Relaxed structures: Pm-3m PbTiO3(100) on Pnma Sb2Se3(100)

3 cells of PbTiO3(100) on 1 of Sb2Se3(100), with [010] along [010]; the film is strained by +1.6% and −1.3% in the plane and +0.1% along its normal. The learned potential PET-MAD placed the film on the substrate, for up to three pairs of terminations. DFT then relaxed up to 6 Å on each side of the interface, with the rest of the substrate held and the rest of the film rigid, and the same atoms of each slab alone.

The interface (45 O, 15 Pb, 16 Sb, 24 Se and 15 Ti atoms), relaxed in r2SCAN+rVV10:
115
Lattice="3.9915 0 0 0 11.6356 0 0 0 57.6" pbc="T T F"
Se 0.994 2.22 7.223
Se 2.988 5.281 8.04
Sb 2.986 0.526 8.095
Se 0.998 10.084 9.219
Sb 0.992 4.043 9.285
Sb 2.988 7.879 10.202
Se 2.992 1.492 10.473
Se 0.994 6.416 11.305
Sb 0.993 11.212 11.548
Se 2.994 9.385 12.373
Se 0.998 3.567 13.327
Sb 2.994 5.378 14.107
Se 2.994 0.633 14.319
Se 0.998 7.304 15.208
Sb 0.998 1.996 15.489
Sb 2.994 9.64 16.208
Se 2.994 4.331 16.488
Se 0.998 11.002 17.378
Sb 0.998 6.258 17.59
Se 2.994 8.068 18.369
Se 0.998 2.251 19.324
Sb 2.994 0.44 20.103
Se 2.994 5.184 20.315
Se 0.998 10.149 21.205
Sb 0.998 3.822 21.485
Sb 2.994 7.814 22.204
Se 2.994 1.487 22.485
Se 0.998 6.451 23.374
Sb 0.998 11.196 23.587
Se 2.994 9.385 24.366
Se 0.976 3.542 25.274
Sb 2.971 5.424 26.114
Se 2.976 0.695 26.305
Se 0.974 7.175 27.215
Sb 0.98 2.2 27.503
Sb 2.973 10.119 27.968
Se 2.977 4.208 28.43
Se 0.979 11.054 29.456
Sb 0.976 6.357 29.693
Se 2.977 8.107 30.123
O 2.965 2.207 32.587
O 2.967 6.07 32.646
O 0.961 4.155 32.681
O 0.951 0.266 32.767
Ti 2.753 4.117 32.823
O 0.955 8.019 32.767
Ti 2.757 8.037 32.809
O 2.947 9.981 32.769
Ti 2.754 0.332 32.854
Pb 0.697 6.099 34.5
Pb 0.724 9.978 34.464
O 2.934 4.111 34.648
O 2.939 0.352 34.675
Pb 0.697 2.22 34.662
O 2.967 7.979 34.678
O 2.948 9.975 36.644
O 0.933 0.296 36.672
Ti 2.767 0.258 36.695
O 2.964 2.215 36.656
O 0.932 4.131 36.664
Ti 2.767 4.167 36.696
O 2.957 6.074 36.659
O 0.941 8.018 36.685
Ti 2.764 8.032 36.665
O 2.861 0.27 38.613
Pb 0.865 2.209 38.613
O 2.861 4.148 38.613
Pb 0.865 6.087 38.613
O 2.861 8.027 38.613
Pb 0.865 9.966 38.613
O 0.865 0.27 40.581
Ti 2.861 0.27 40.581
O 2.861 2.209 40.581
O 0.865 4.148 40.581
Ti 2.861 4.148 40.581
O 2.861 6.087 40.581
O 0.865 8.027 40.581
Ti 2.861 8.027 40.581
O 2.861 9.966 40.581
O 2.861 0.27 42.548
Pb 0.865 2.209 42.548
O 2.861 4.148 42.548
Pb 0.865 6.087 42.548
O 2.861 8.027 42.548
Pb 0.865 9.966 42.548
O 0.865 0.27 44.515
Ti 2.861 0.27 44.515
O 2.861 2.209 44.515
O 0.865 4.148 44.515
Ti 2.861 4.148 44.515
O 2.861 6.087 44.515
O 0.865 8.027 44.515
Ti 2.861 8.027 44.515
O 2.861 9.966 44.515
Pb 1.088 2.216 46.444
Pb 1.088 6.094 46.444
Pb 1.088 9.973 46.444
O 2.76 0.266 46.477
O 2.76 4.145 46.477
O 2.76 8.024 46.477
O 0.801 0.265 48.46
Ti 3.002 0.276 48.495
O 2.705 2.207 48.479
O 0.801 4.143 48.46
Ti 3.002 4.154 48.495
O 2.705 6.086 48.479
O 0.801 8.022 48.46
Ti 3.002 8.033 48.495
O 2.705 9.964 48.479
O 2.707 0.268 50.371
Pb 1.315 2.215 50.363
O 2.707 4.147 50.371
Pb 1.315 6.093 50.363
O 2.707 8.025 50.371
Pb 1.315 9.972 50.363

The strained slab of Pm-3m PbTiO3(100) alone (45 O, 15 Pb and 15 Ti atoms), relaxed in r2SCAN+rVV10:
75
Lattice="3.9915 0 0 0 11.6356 0 0 0 32" pbc="T T F"
O 2.964 2.181 7.145
O 0.956 0.234 7.246
O 0.956 4.127 7.248
O 2.959 6.058 7.196
O 0.95 7.998 7.242
O 2.958 9.938 7.197
Ti 2.756 0.276 7.345
Ti 2.755 4.099 7.345
Ti 2.762 8.003 7.349
Pb 0.718 6.058 8.978
Pb 0.72 9.951 8.973
Pb 0.694 2.187 9.121
O 2.935 0.271 9.167
O 2.935 4.095 9.168
O 2.932 7.999 9.168
Ti 2.761 0.235 11.197
O 0.928 0.256 11.176
O 2.953 2.183 11.154
O 0.928 4.11 11.176
Ti 2.762 4.138 11.198
O 2.946 6.057 11.161
O 0.931 8.001 11.188
Ti 2.756 8.005 11.19
O 2.945 9.944 11.16
O 2.856 0.244 13.117
Pb 0.86 2.184 13.117
O 2.856 4.123 13.117
Pb 0.86 6.062 13.117
O 2.856 8.002 13.117
Pb 0.86 9.941 13.117
O 0.86 0.244 15.084
Ti 2.856 0.244 15.084
O 2.856 2.184 15.084
O 0.86 4.123 15.084
Ti 2.856 4.123 15.084
O 2.856 6.062 15.084
O 0.86 8.002 15.084
Ti 2.856 8.002 15.084
O 2.856 9.941 15.084
O 2.856 0.244 17.051
Pb 0.86 2.184 17.051
O 2.856 4.123 17.051
Pb 0.86 6.062 17.051
O 2.856 8.002 17.051
Pb 0.86 9.941 17.051
O 0.86 0.244 19.019
Ti 2.856 0.244 19.019
O 2.856 2.184 19.019
O 0.86 4.123 19.019
Ti 2.856 4.123 19.019
O 2.856 6.062 19.019
O 0.86 8.002 19.019
Ti 2.856 8.002 19.019
O 2.856 9.941 19.019
Pb 1.083 2.19 20.948
Pb 1.083 6.069 20.948
Pb 1.083 9.947 20.948
O 2.756 0.241 20.98
O 2.756 4.12 20.98
O 2.756 7.998 20.98
O 0.796 0.239 22.963
Ti 2.997 0.25 22.999
O 2.7 2.182 22.982
O 0.796 4.118 22.963
Ti 2.997 4.129 22.999
O 2.7 6.06 22.982
O 0.796 7.996 22.963
Ti 2.997 8.007 22.999
O 2.7 9.939 22.982
O 2.702 0.243 24.874
Pb 1.31 2.19 24.866
O 2.702 4.122 24.874
Pb 1.31 6.068 24.866
O 2.702 8 24.874
Pb 1.31 9.947 24.866

The interface (45 O, 15 Pb, 16 Sb, 24 Se and 15 Ti atoms), relaxed in r2SCAN+rVV10:
115
Lattice="3.9915 0 0 0 11.6356 0 0 0 57.6" pbc="T T F"
Se 0.994 2.22 7.004
Se 2.988 5.281 7.822
Sb 2.986 0.526 7.877
Se 0.998 10.084 9.001
Sb 0.992 4.043 9.066
Sb 2.988 7.879 9.983
Se 2.992 1.492 10.255
Se 0.994 6.416 11.086
Sb 0.993 11.212 11.329
Se 2.994 9.385 12.154
Se 0.998 3.567 13.109
Sb 2.994 5.378 13.888
Se 2.994 0.633 14.1
Se 0.998 7.304 14.99
Sb 0.998 1.996 15.27
Sb 2.994 9.64 15.989
Se 2.994 4.331 16.27
Se 0.998 11.002 17.159
Sb 0.998 6.258 17.371
Se 2.994 8.068 18.151
Se 0.998 2.251 19.105
Sb 2.994 0.44 19.884
Se 2.994 5.184 20.096
Se 0.998 10.149 20.986
Sb 0.998 3.822 21.267
Sb 2.994 7.814 21.986
Se 2.994 1.487 22.266
Se 0.998 6.451 23.156
Sb 0.998 11.196 23.368
Se 2.994 9.385 24.147
Se 1.082 3.598 25.103
Sb 3.094 5.429 25.91
Se 3.075 0.668 26.115
Se 1.084 7.318 26.997
Sb 1.081 2.062 27.257
Sb 3.077 9.836 28.08
Se 3.082 4.342 28.27
Se 1.082 11.091 29.337
Sb 1.114 6.327 29.375
Se 3.092 8.1 30.127
Pb 1.392 0.742 32.853
O 2.787 2.679 32.863
Pb 1.362 4.597 32.893
O 2.768 6.522 32.858
Pb 1.34 8.578 32.908
O 2.788 10.456 32.879
Ti 3.056 6.561 34.723
O 2.776 0.745 34.772
O 0.873 2.687 34.775
Ti 3.066 2.679 34.751
O 2.77 4.612 34.772
O 0.867 6.541 34.781
O 2.79 8.498 34.759
O 0.878 10.432 34.779
Ti 3.069 10.451 34.773
Pb 1.139 0.761 36.813
O 2.844 2.672 36.768
Pb 1.142 4.639 36.794
O 2.839 6.56 36.767
Pb 1.141 8.482 36.805
O 2.845 10.438 36.766
O 2.938 0.742 38.726
O 0.942 2.681 38.726
Ti 2.938 2.681 38.726
O 2.938 4.621 38.726
O 0.942 6.56 38.726
Ti 2.938 6.56 38.726
O 2.938 8.499 38.726
O 0.942 10.438 38.726
Ti 2.938 10.438 38.726
Pb 0.942 0.742 40.694
O 2.938 2.681 40.694
Pb 0.942 4.621 40.694
O 2.938 6.56 40.694
Pb 0.942 8.499 40.694
O 2.938 10.438 40.694
O 2.938 0.742 42.661
O 0.942 2.681 42.661
Ti 2.938 2.681 42.661
O 2.938 4.621 42.661
O 0.942 6.56 42.661
Ti 2.938 6.56 42.661
O 2.938 8.499 42.661
O 0.942 10.438 42.661
Ti 2.938 10.438 42.661
Pb 0.942 0.742 44.628
O 2.938 2.681 44.628
Pb 0.942 4.621 44.628
O 2.938 6.56 44.628
Pb 0.942 8.499 44.628
O 2.938 10.438 44.628
Ti 2.84 2.685 46.549
Ti 2.84 6.564 46.549
Ti 2.84 10.442 46.549
O 3.037 0.737 46.579
O 1.015 2.679 46.56
O 3.037 4.615 46.579
O 1.015 6.558 46.56
O 3.037 8.494 46.579
O 1.015 10.436 46.56
O 3.022 2.677 48.57
O 3.022 6.556 48.57
O 3.022 10.434 48.57
Pb 0.764 0.745 48.704
Pb 0.764 4.623 48.704
Pb 0.764 8.502 48.704
Ti 2.828 2.684 50.395
Ti 2.828 6.562 50.395
Ti 2.828 10.441 50.395
O 1.033 2.679 50.51
O 1.033 6.558 50.51
O 1.033 10.436 50.51
O 3.037 0.739 50.566
O 3.037 4.617 50.566
O 3.037 8.496 50.566

The strained slab of Pm-3m PbTiO3(100) alone (45 O, 15 Pb and 15 Ti atoms), relaxed in r2SCAN+rVV10:
75
Lattice="3.9915 0 0 0 11.6356 0 0 0 30.72" pbc="T T F"
Pb 1.377 0.742 6.52
O 2.78 2.694 6.511
Pb 1.377 4.621 6.52
O 2.78 6.572 6.511
Pb 1.377 8.499 6.52
O 2.78 10.451 6.511
O 2.768 0.754 8.408
O 0.868 2.699 8.418
Ti 3.059 2.689 8.388
O 2.768 4.633 8.408
O 0.868 6.577 8.418
Ti 3.06 6.568 8.388
O 2.768 8.512 8.408
Ti 3.06 10.446 8.388
O 0.868 10.456 8.418
Pb 1.136 0.745 10.445
O 2.835 2.696 10.41
Pb 1.136 4.623 10.445
O 2.835 6.574 10.41
Pb 1.136 8.502 10.445
O 2.835 10.453 10.41
O 2.93 0.753 12.368
O 0.934 2.693 12.368
Ti 2.93 2.693 12.368
O 2.93 4.632 12.368
O 0.934 6.571 12.368
Ti 2.93 6.571 12.368
O 2.93 8.511 12.368
O 0.934 10.45 12.368
Ti 2.93 10.45 12.368
Pb 0.934 0.753 14.335
O 2.93 2.693 14.335
Pb 0.934 4.632 14.335
O 2.93 6.571 14.335
Pb 0.934 8.511 14.335
O 2.93 10.45 14.335
O 2.93 0.753 16.302
O 0.934 2.693 16.302
Ti 2.93 2.693 16.302
O 2.93 4.632 16.302
O 0.934 6.571 16.302
Ti 2.93 6.571 16.302
O 2.93 8.511 16.302
O 0.934 10.45 16.302
Ti 2.93 10.45 16.302
Pb 0.934 0.753 18.27
O 2.93 2.693 18.27
Pb 0.934 4.632 18.27
O 2.93 6.571 18.27
Pb 0.934 8.511 18.27
O 2.93 10.45 18.27
O 3.029 0.748 20.221
O 1.007 2.691 20.202
Ti 2.832 2.697 20.19
O 3.029 4.627 20.221
O 1.007 6.569 20.202
Ti 2.832 6.575 20.19
O 3.029 8.505 20.221
O 1.007 10.448 20.202
Ti 2.832 10.454 20.19
O 3.013 2.689 22.212
O 3.013 6.567 22.212
O 3.013 10.446 22.212
Pb 0.756 0.756 22.345
Pb 0.756 4.635 22.345
Pb 0.756 8.513 22.345
Ti 2.82 2.695 24.037
Ti 2.82 6.574 24.037
Ti 2.82 10.452 24.037
O 3.029 0.75 24.208
O 1.025 2.691 24.151
O 3.029 4.629 24.208
O 1.025 6.569 24.151
O 3.029 8.507 24.208
O 1.025 10.448 24.151
